Relaxed structures: Pm-3m TiIr3(110) on P42/mnm RuO2(100)

2 cells of TiIr3(110) on 3 of RuO2(100), with [1-10] along [01-1]; the film is strained by +0.8% and −0.8% in the plane and +0.2% along its normal. The learned potential PET-MAD placed the film on the substrate, for up to three pairs of terminations. DFT then relaxed up to 6 Å on each side of the interface, with the rest of the substrate held and the rest of the film rigid, and the same atoms of each slab alone.

The interface (30 Ir, 36 O, 18 Ru and 10 Ti atoms), relaxed in r2SCAN+rVV10:
94
Lattice="3.1103 4.4686 0 -6.2205 4.4686 0 0 0 40.32" pbc="T T F"
O -0.001 1.589 6.972
O -3.111 6.058 6.972
O -0.001 6.058 6.972
Ru -1.556 2.157 7.9
Ru -4.666 6.625 7.9
Ru -1.556 6.625 7.9
O -3.109 3.132 8.745
O 0.001 3.132 8.745
O -3.109 7.601 8.745
O -4.665 5.34 9.272
O -1.555 5.34 9.272
O 1.555 5.34 9.272
Ru 0 0.006 10.141
Ru -3.11 4.475 10.141
Ru 0 4.475 10.141
O -4.665 3.604 11.009
O -1.554 3.604 11.009
O 1.556 3.604 11.009
O 0.001 1.369 11.52
O -3.11 5.838 11.52
O 0.001 5.838 11.52
Ru -1.555 2.234 12.384
Ru 1.555 2.234 12.384
Ru -1.555 6.703 12.384
O -3.11 3.104 13.253
O 0 3.104 13.253
O -3.11 7.572 13.253
O -4.665 5.338 13.749
O -1.555 5.338 13.749
O 1.555 5.338 13.749
Ru -6.218 4.466 14.613
Ru -3.113 4.46 14.616
Ru -0.004 4.474 14.61
O -4.668 3.586 15.494
O -1.56 3.594 15.467
O 1.552 3.612 15.464
O -0.016 1.359 15.989
O -3.106 5.827 15.982
O -0.011 5.824 16.005
Ru 1.554 2.268 16.815
Ru -1.579 2.256 16.855
Ru -1.563 6.694 16.885
O -0.007 3.131 17.646
O -3.13 3.144 17.695
O -3.116 7.583 17.681
O -4.633 5.446 18.23
O -1.545 5.343 18.297
O 1.518 5.418 18.334
Ru 0.041 0.099 18.963
Ru 0.023 4.398 19.09
Ru -3.128 4.479 19.126
O -1.666 3.223 19.879
O -1.616 7.79 19.9
O 1.663 3.595 20.063
Ti -3.32 2.513 20.826
Ir -4.582 6.355 21.267
Ti -2.939 8.563 21.302
Ir -1.306 4.498 21.354
Ir -0.618 2.017 22.586
Ir -3.718 4.3 22.631
Ir 0.89 4.274 22.617
Ir -2.222 6.474 22.648
Ti -4.558 6.548 23.944
Ir 0.159 6.498 23.903
Ti -1.428 4.231 24.029
Ir -2.977 8.745 23.962
Ir -0.646 2.043 25.302
Ir -3.747 4.269 25.3
Ir 0.914 4.265 25.295
Ir -2.196 6.505 25.305
Ir -1.419 4.273 26.661
Ir -4.529 6.507 26.661
Ti 0.138 6.507 26.661
Ti -2.973 8.742 26.661
Ir -0.639 2.039 28.023
Ir -3.749 4.273 28.023
Ir 0.915 4.274 28.022
Ir -2.195 6.508 28.022
Ti -1.418 4.276 29.389
Ti -4.528 6.51 29.389
Ir 0.138 6.506 29.368
Ir -2.972 8.741 29.368
Ir -0.639 2.032 30.733
Ir -3.749 4.266 30.733
Ir 0.916 4.279 30.731
Ir -2.194 6.514 30.731
Ir -1.414 4.274 32.112
Ir -4.524 6.508 32.112
Ti 0.142 6.513 32.097
Ti -2.968 8.748 32.097
Ir -0.667 2.009 33.342
Ir -3.777 4.243 33.342
Ir 0.949 4.302 33.339
Ir -2.162 6.537 33.339

The strained slab of Pm-3m TiIr3(110) alone (30 Ir and 10 Ti atoms), relaxed in r2SCAN+rVV10:
40
Lattice="3.1103 4.4686 0 -6.2205 4.4686 0 0 0 25.6" pbc="T T F"
Ir -1.465 4.271 6.825
Ir -4.576 6.505 6.825
Ti 0.09 6.505 6.862
Ti -3.02 8.74 6.862
Ir -0.678 2.047 7.989
Ir -3.789 4.281 7.989
Ir 0.858 4.26 7.989
Ir -2.252 6.495 7.989
Ti -1.465 4.271 9.438
Ti -4.575 6.505 9.438
Ir 0.09 6.505 9.373
Ir -3.02 8.739 9.373
Ir 0.866 4.268 10.75
Ir -2.244 6.502 10.75
Ir -0.687 2.04 10.75
Ir -3.797 4.274 10.75
Ir -1.466 4.271 12.112
Ir -4.577 6.505 12.112
Ti 0.09 6.505 12.112
Ti -3.02 8.739 12.112
Ir -0.686 2.036 13.474
Ir -3.796 4.271 13.474
Ir 0.868 4.271 13.473
Ir -2.243 6.505 13.473
Ti -1.465 4.273 14.84
Ti -4.575 6.507 14.84
Ir 0.091 6.504 14.819
Ir -3.02 8.738 14.819
Ir -0.686 2.029 16.184
Ir -3.796 4.264 16.184
Ir 0.869 4.277 16.182
Ir -2.241 6.511 16.182
Ti 0.095 6.511 17.548
Ti -3.016 8.745 17.548
Ir -1.461 4.272 17.563
Ir -4.572 6.506 17.563
Ir -0.714 2.006 18.793
Ir -3.824 4.241 18.793
Ir 0.901 4.3 18.79
Ir -2.209 6.534 18.79

The interface (30 Ir, 36 O, 18 Ru and 10 Ti atoms), relaxed in r2SCAN+rVV10:
94
Lattice="3.1103 4.4686 0 -6.2205 4.4686 0 0 0 40.32" pbc="T T F"
O -0.001 1.589 6.927
O -3.111 6.058 6.927
O -0.001 6.058 6.927
Ru -1.556 2.157 7.855
Ru -4.666 6.625 7.855
Ru -1.556 6.625 7.855
O -3.109 3.132 8.701
O 0.001 3.132 8.701
O -3.109 7.601 8.701
O -4.665 5.34 9.228
O -1.555 5.34 9.228
O 1.555 5.34 9.228
Ru 0 0.006 10.097
Ru -3.11 4.475 10.097
Ru 0 4.475 10.097
O -4.665 3.604 10.965
O -1.554 3.604 10.965
O 1.556 3.604 10.965
O 0.001 1.369 11.476
O -3.11 5.838 11.476
O 0.001 5.838 11.476
Ru -1.555 2.234 12.34
Ru 1.555 2.234 12.34
Ru -1.555 6.703 12.34
O -3.11 3.104 13.209
O 0 3.104 13.209
O -3.11 7.572 13.209
O -4.665 5.338 13.705
O -1.555 5.338 13.705
O 1.555 5.338 13.705
Ru 0.001 0.004 14.565
Ru -3.11 4.464 14.572
Ru -0.004 4.467 14.571
O -4.662 3.596 15.43
O -1.562 3.591 15.44
O 1.556 3.611 15.424
O 0.002 1.366 15.945
O -3.126 5.837 15.941
O 0.003 5.814 15.959
Ru -1.545 2.225 16.827
Ru 1.544 2.281 16.794
Ru -1.57 6.712 16.8
O -3.093 3.085 17.629
O -0.013 3.158 17.638
O -3.116 7.628 17.623
O -4.687 5.419 18.229
O -1.586 5.394 18.202
O 1.565 5.392 18.279
Ru -3.17 4.461 18.942
Ru -0.042 4.467 19.033
Ru -6.2 4.474 19.059
O -4.621 3.34 19.765
O -1.606 3.473 19.788
O 1.449 3.366 19.872
Ir 0.636 2.047 21.245
Ir -2.373 4.458 21.339
Ir -0.945 6.715 21.27
Ir 2.202 4.449 21.376
Ti -1.669 2.197 22.622
Ti -4.765 4.428 22.649
Ir -0.103 4.456 22.613
Ir -3.238 6.638 22.62
Ir 0.677 2.19 23.944
Ir -0.891 6.655 23.943
Ir -2.457 4.42 23.977
Ir 2.204 4.441 23.988
Ir -1.668 2.207 25.318
Ir -4.782 4.423 25.329
Ti -0.113 4.429 25.347
Ti -3.228 6.667 25.334
Ir 0.661 2.196 26.683
Ir -2.449 4.43 26.683
Ir 2.217 4.429 26.684
Ir -0.893 6.664 26.684
Ti -1.671 2.195 28.044
Ti -4.782 4.429 28.044
Ir -0.118 4.429 28.044
Ir -3.228 6.664 28.044
Ir 0.661 2.193 29.403
Ir -2.449 4.427 29.403
Ir 2.22 4.431 29.402
Ir -0.89 6.666 29.402
Ti -0.118 4.43 30.745
Ti -3.228 6.664 30.745
Ir -1.671 2.196 30.771
Ir -4.781 4.43 30.771
Ir 0.667 2.195 32.166
Ir -2.444 4.429 32.166
Ir 2.216 4.429 32.166
Ir -0.895 6.663 32.166
Ti -1.668 2.195 33.297
Ti -4.779 4.429 33.297
Ir -0.115 4.428 33.349
Ir -3.225 6.662 33.349

The strained slab of Pm-3m TiIr3(110) alone (30 Ir and 10 Ti atoms), relaxed in r2SCAN+rVV10:
40
Lattice="3.1103 4.4686 0 -6.2205 4.4686 0 0 0 25.6" pbc="T T F"
Ir 0.609 2.202 6.808
Ir -2.502 4.436 6.808
Ir 2.237 4.509 6.808
Ir -0.874 6.744 6.808
Ti -1.687 2.239 8.084
Ti -4.798 4.473 8.084
Ir -0.132 4.473 8.067
Ir -3.242 6.707 8.068
Ir 0.651 2.243 9.414
Ir -2.46 4.478 9.414
Ir 2.195 4.468 9.414
Ir -0.916 6.702 9.414
Ir -1.687 2.239 10.788
Ir -4.798 4.473 10.788
Ti -0.132 4.473 10.803
Ti -3.242 6.708 10.803
Ir 0.645 2.239 12.127
Ir -2.465 4.473 12.127
Ir 2.201 4.473 12.128
Ir -0.909 6.707 12.128
Ti -1.688 2.238 13.488
Ti -4.798 4.473 13.488
Ir -0.134 4.473 13.489
Ir -3.244 6.707 13.489
Ir 0.645 2.236 14.847
Ir -2.466 4.471 14.847
Ir 2.204 4.475 14.847
Ir -0.906 6.709 14.847
Ir -1.687 2.239 16.215
Ir -4.798 4.473 16.215
Ti -0.134 4.474 16.189
Ti -3.244 6.708 16.189
Ir 0.65 2.239 17.61
Ir -2.46 4.473 17.61
Ir 2.2 4.472 17.61
Ir -0.911 6.707 17.61
Ti -1.684 2.239 18.741
Ti -4.795 4.473 18.741
Ir -0.131 4.471 18.793
Ir -3.241 6.705 18.793
